Relaxed structures: Pm-3m TbMg(100) on Fm-3m Al(100)

5 cells of TbMg(100) on 9 of Al(100), with [02-1] along [011]; the film is strained by −0.4% and −0.4% in the plane and +0.6% along its normal. The learned potential PET-MAD placed the film on the substrate, for up to three pairs of terminations. DFT then relaxed up to 6 Å on each side of the interface, with the rest of the substrate held and the rest of the film rigid, and the same atoms of each slab alone.

The interface (54 Al, 20 Mg and 20 Tb atoms), relaxed in r2SCAN+rVV10:
94
Lattice="8.4381 0 0 0 8.4381 0 0 0 40.32" pbc="T T F"
Al 1.404 1.403 7.136
Al 4.217 1.403 7.136
Al 7.029 1.403 7.136
Al 1.404 4.216 7.136
Al 4.217 4.216 7.136
Al 7.029 4.216 7.136
Al 1.404 7.028 7.136
Al 4.217 7.028 7.136
Al 7.029 7.028 7.136
Al 2.81 2.811 9.166
Al 5.623 2.811 9.166
Al 8.435 2.811 9.166
Al 2.81 5.624 9.166
Al 5.623 5.624 9.166
Al 8.435 5.624 9.166
Al 2.81 8.436 9.166
Al 5.623 8.436 9.166
Al 8.435 8.436 9.166
Al 1.406 1.406 11.18
Al 4.219 1.406 11.18
Al 7.031 1.406 11.18
Al 1.406 4.219 11.18
Al 4.219 4.219 11.18
Al 7.031 4.219 11.18
Al 1.406 7.032 11.18
Al 4.219 7.032 11.18
Al 7.031 7.032 11.18
Al 0.008 0 13.197
Al 0.003 2.813 13.182
Al 2.809 2.813 13.181
Al 5.625 2.813 13.18
Al 0 5.634 13.197
Al 2.804 5.626 13.197
Al 5.625 5.629 13.181
Al 2.812 8.43 13.197
Al 5.625 8.435 13.181
Al 4.198 1.36 15.115
Al 7.079 1.387 15.116
Al 4.171 4.241 15.115
Al 7.052 4.268 15.116
Al 1.406 7.033 15.129
Al 1.438 1.452 15.193
Al 1.375 4.176 15.193
Al 4.263 7.001 15.193
Al 6.986 7.064 15.192
Al 5.625 2.814 16.771
Al 0.055 0.032 17.082
Al 2.757 5.596 17.082
Al 8.406 5.683 17.081
Al 2.843 8.385 17.082
Al 5.586 0.074 17.33
Al 8.364 2.775 17.333
Al 2.884 2.853 17.331
Al 5.664 5.554 17.333
Tb 1.758 1.134 19.608
Tb 5.613 2.814 19.595
Tb 1.052 4.499 19.608
Tb 3.941 6.684 19.608
Tb 7.306 7.39 19.609
Mg 4.798 0.452 21.66
Mg 7.984 1.997 21.655
Mg 3.256 3.641 21.661
Mg 6.441 5.18 21.656
Mg 1.404 7.035 21.669
Tb 2.212 1.138 23.484
Tb 0.588 4.498 23.484
Tb 3.942 6.224 23.486
Tb 7.301 7.849 23.483
Tb 5.621 2.817 23.653
Mg 4.777 0.286 25.377
Mg 8.152 1.974 25.377
Mg 3.089 3.662 25.377
Mg 6.464 5.349 25.377
Mg 1.402 7.037 25.377
Tb 2.245 1.13 27.282
Tb 5.621 2.818 27.282
Tb 0.558 4.505 27.282
Tb 3.933 6.193 27.282
Tb 7.308 7.88 27.282
Mg 4.779 0.286 29.172
Mg 8.155 1.973 29.172
Mg 3.092 3.661 29.172
Mg 6.467 5.349 29.172
Mg 1.404 7.036 29.172
Tb 2.246 1.128 31.099
Tb 5.621 2.815 31.099
Tb 0.558 4.503 31.099
Tb 3.933 6.191 31.099
Tb 7.309 7.878 31.099
Mg 4.78 0.284 33.062
Mg 8.155 1.971 33.062
Mg 3.092 3.659 33.062
Mg 6.467 5.347 33.062
Mg 1.405 7.034 33.062

The strained slab of Pm-3m TbMg(100) alone (20 Mg and 20 Tb atoms), relaxed in r2SCAN+rVV10:
40
Lattice="8.4381 0 0 0 8.4381 0 0 0 26.88" pbc="T T F"
Tb 2.243 1.135 6.921
Tb 5.619 2.822 6.921
Tb 0.556 4.51 6.921
Tb 3.931 6.198 6.922
Tb 7.306 7.885 6.922
Mg 4.774 0.291 8.706
Mg 8.15 1.979 8.706
Mg 3.087 3.666 8.706
Mg 6.463 5.353 8.706
Mg 1.4 7.042 8.706
Tb 2.243 1.135 10.547
Tb 5.618 2.822 10.546
Tb 0.556 4.51 10.547
Tb 3.931 6.198 10.546
Tb 7.306 7.885 10.546
Mg 4.774 0.291 12.436
Mg 8.15 1.979 12.436
Mg 3.087 3.666 12.436
Mg 6.462 5.354 12.436
Mg 1.399 7.041 12.436
Tb 2.243 1.135 14.341
Tb 5.618 2.822 14.341
Tb 0.555 4.51 14.341
Tb 3.931 6.198 14.341
Tb 7.306 7.885 14.341
Mg 4.777 0.29 16.231
Mg 8.152 1.978 16.231
Mg 3.089 3.666 16.231
Mg 6.465 5.353 16.231
Mg 1.402 7.041 16.231
Tb 2.244 1.132 18.158
Tb 5.619 2.82 18.158
Tb 0.556 4.508 18.158
Tb 3.931 6.195 18.158
Tb 7.306 7.883 18.158
Mg 4.777 0.288 20.121
Mg 8.153 1.976 20.121
Mg 3.09 3.664 20.121
Mg 6.465 5.351 20.121
Mg 1.402 7.039 20.121

The interface (54 Al, 20 Mg and 20 Tb atoms), relaxed in r2SCAN+rVV10:
94
Lattice="8.4381 0 0 0 8.4381 0 0 0 40.32" pbc="T T F"
Al 1.404 1.403 7.309
Al 4.217 1.403 7.309
Al 7.029 1.403 7.309
Al 1.404 4.216 7.309
Al 4.217 4.216 7.309
Al 7.029 4.216 7.309
Al 1.404 7.028 7.309
Al 4.217 7.028 7.309
Al 7.029 7.028 7.309
Al 2.81 2.811 9.338
Al 5.623 2.811 9.338
Al 8.435 2.811 9.338
Al 2.81 5.624 9.338
Al 5.623 5.624 9.338
Al 8.435 5.624 9.338
Al 2.81 8.436 9.338
Al 5.623 8.436 9.338
Al 8.435 8.436 9.338
Al 1.406 1.406 11.352
Al 4.219 1.406 11.352
Al 7.031 1.406 11.352
Al 1.406 4.219 11.352
Al 4.219 4.219 11.352
Al 7.031 4.219 11.352
Al 1.406 7.032 11.352
Al 4.219 7.032 11.352
Al 7.031 7.032 11.352
Al 5.63 0.001 13.374
Al 8.435 0.006 13.368
Al 0.004 2.808 13.368
Al 2.81 2.813 13.373
Al 5.627 2.817 13.374
Al 0.001 5.626 13.365
Al 2.819 5.63 13.368
Al 5.622 5.622 13.368
Al 2.815 8.435 13.374
Al 1.439 1.404 15.296
Al 4.222 1.41 15.345
Al 7.003 1.408 15.299
Al 4.22 4.19 15.298
Al 7.07 4.216 15.301
Al 1.414 4.256 15.299
Al 1.372 7.039 15.3
Al 7.029 6.996 15.302
Al 4.224 7.064 15.298
Al 8.35 0.002 17.175
Al 0.095 2.809 17.166
Al 5.625 5.536 17.175
Al 2.819 5.719 17.166
Al 2.735 0.067 17.355
Al 5.717 2.754 17.363
Al 2.879 2.901 17.359
Al 5.566 8.357 17.359
Al 0.01 5.624 17.598
Mg 4.227 1.415 19.497
Mg 7.525 3.449 19.619
Mg 2.214 4.695 19.622
Mg 6.281 6.576 19.615
Mg 0.965 7.824 19.62
Tb 6.789 0.639 21.592
Tb 1.695 2.198 21.603
Tb 5.023 3.964 21.595
Tb 3.465 7.307 21.597
Tb 0.025 5.636 21.799
Mg 4.245 1.417 23.486
Mg 7.596 3.089 23.495
Mg 2.574 4.773 23.496
Mg 5.916 6.502 23.495
Mg 0.888 8.184 23.495
Tb 6.776 0.574 25.322
Tb 1.713 2.262 25.322
Tb 5.088 3.949 25.322
Tb 0.025 5.637 25.322
Tb 3.4 7.324 25.322
Mg 4.244 1.418 27.227
Mg 7.619 3.106 27.227
Mg 2.557 4.793 27.227
Mg 5.932 6.481 27.227
Mg 0.869 8.168 27.227
Tb 6.774 0.575 29.137
Tb 1.711 2.262 29.137
Tb 5.086 3.95 29.137
Tb 0.023 5.637 29.137
Tb 3.399 7.325 29.137
Mg 4.246 1.419 31.049
Mg 7.621 3.107 31.049
Mg 2.558 4.794 31.049
Mg 5.934 6.482 31.049
Mg 0.871 8.169 31.049
Tb 6.776 0.572 32.9
Tb 1.714 2.26 32.9
Tb 5.089 3.947 32.9
Tb 0.026 5.635 32.9
Tb 3.401 7.323 32.9

The strained slab of Pm-3m TbMg(100) alone (20 Mg and 20 Tb atoms), relaxed in r2SCAN+rVV10:
40
Lattice="8.4381 0 0 0 8.4381 0 0 0 26.88" pbc="T T F"
Mg 2.557 4.79 6.745
Mg 5.935 6.485 6.743
Mg 0.884 8.18 6.745
Mg 4.248 1.421 6.755
Mg 7.623 3.113 6.752
Tb 6.78 0.58 8.776
Tb 1.718 2.267 8.777
Tb 5.094 3.953 8.777
Tb 0.03 5.64 8.775
Tb 3.408 7.329 8.777
Mg 4.25 1.423 10.678
Mg 7.624 3.11 10.679
Mg 2.562 4.797 10.677
Mg 5.938 6.485 10.677
Mg 0.873 8.173 10.676
Tb 6.781 0.579 12.549
Tb 1.718 2.266 12.549
Tb 5.093 3.954 12.549
Tb 0.031 5.642 12.549
Tb 3.406 7.329 12.549
Mg 4.25 1.423 14.454
Mg 7.625 3.11 14.454
Mg 2.562 4.798 14.454
Mg 5.937 6.485 14.454
Mg 0.874 8.173 14.454
Tb 6.779 0.579 16.364
Tb 1.716 2.267 16.364
Tb 5.091 3.954 16.364
Tb 0.029 5.642 16.364
Tb 3.404 7.33 16.364
Mg 4.251 1.424 18.276
Mg 7.627 3.111 18.276
Mg 2.564 4.799 18.276
Mg 5.939 6.487 18.276
Mg 0.876 8.174 18.276
Tb 6.782 0.577 20.127
Tb 1.719 2.265 20.127
Tb 5.094 3.952 20.127
Tb 0.031 5.64 20.127
Tb 3.407 7.327 20.127
